Crystal record: NaLi2LaP2 (P-3m1)

NaLi2LaP2 was modelled from NaLi2LaSb2 (P-3m1; itself a constructed crystal) by replacing Sb by P.

The geometry is from r2SCAN (VASP, 520 eV cutoff) under symmetry constraints. Single-point runs followed with the hybrid HSE06 (VASP).

Computing times, on virtual CPUs of a shared Intel Xeon server
Method | k-points | One run
r2SCAN (VASP) | 7×7×4 | not given
TASK (GPAW) | 7×7×4 | 83 s on 2 CPUs
HSE06 (VASP) | 4×4×2 | not given
sX-LDA (VASP) | 4×4×2 | not given
One run is the wall time to compute the 6-atom cell from scratch, at fixed geometry with those k-points, plus any analysis of its bands, orbitals and charges, which differs between methods.

The formation energy's elemental references include orthorhombic P. For the thermal conductivity, force constants were fitted to randomly displaced supercells, with k-meshes of their own, for the phonons' Boltzmann equation with three-phonon, four-phonon and isotope scattering. The crystal is perfect, ordered and at its 0 K volume, and conduction and scattering by electrons are left out. With r2SCAN or PBEsol, half of about 90 measured crystals came within a fifth and nine in ten within a factor of 2, not counting the softest and most anharmonic, for which no value is given. Heat that tunnels between modes is added, by Wigner's formula. Where no program gave Born charges under r2SCAN, PBEsol's were used, which in eleven tests changed a value by up to 4%. A random alloy can conduct several times less than an ordered one, and tens of times less if its masses differ widely. A learned potential lacks long-range dipole forces, and is typically 10 to 25% from DFT.

Band gap (eV): r2SCAN gives 1.04, HSE06 gives 1.22
Formation energy (eV/atom): r2SCAN gives −1.107
Volume per atom (Å³): r2SCAN gives 19.07
Mean lattice thermal conductivity at 300 K (W/(m K)): r2SCAN gives 3.04

In r2SCAN the gap is indirect; the valence edge is mainly P p and La f; the conduction edge is mainly La d. Local-orbital PBEsol in the program SIESTA disagrees on the band gap, giving 0.64 eV. The machine-learned potential PET-OMat-S disagrees on the mean lattice thermal conductivity at 300 K, giving 2.07 W/(m K).

At 0 K, PBEsol in the program VASP finds no imaginary vibration at the zone centre.

The crystal is trigonal (P-3m1). Its primitive cell in POSCAR format:
NaLi2LaP2
1.0
4.3195 0 0
-2.1597 3.7408 0
0 0 7.0795
Li Na P La
2 1 2 1
Direct
0.3333 0.6667 0.1526
0.6667 0.3333 0.8474
0 0 0
0.3333 0.6667 0.7528
0.6667 0.3333 0.2472
0 0 0.5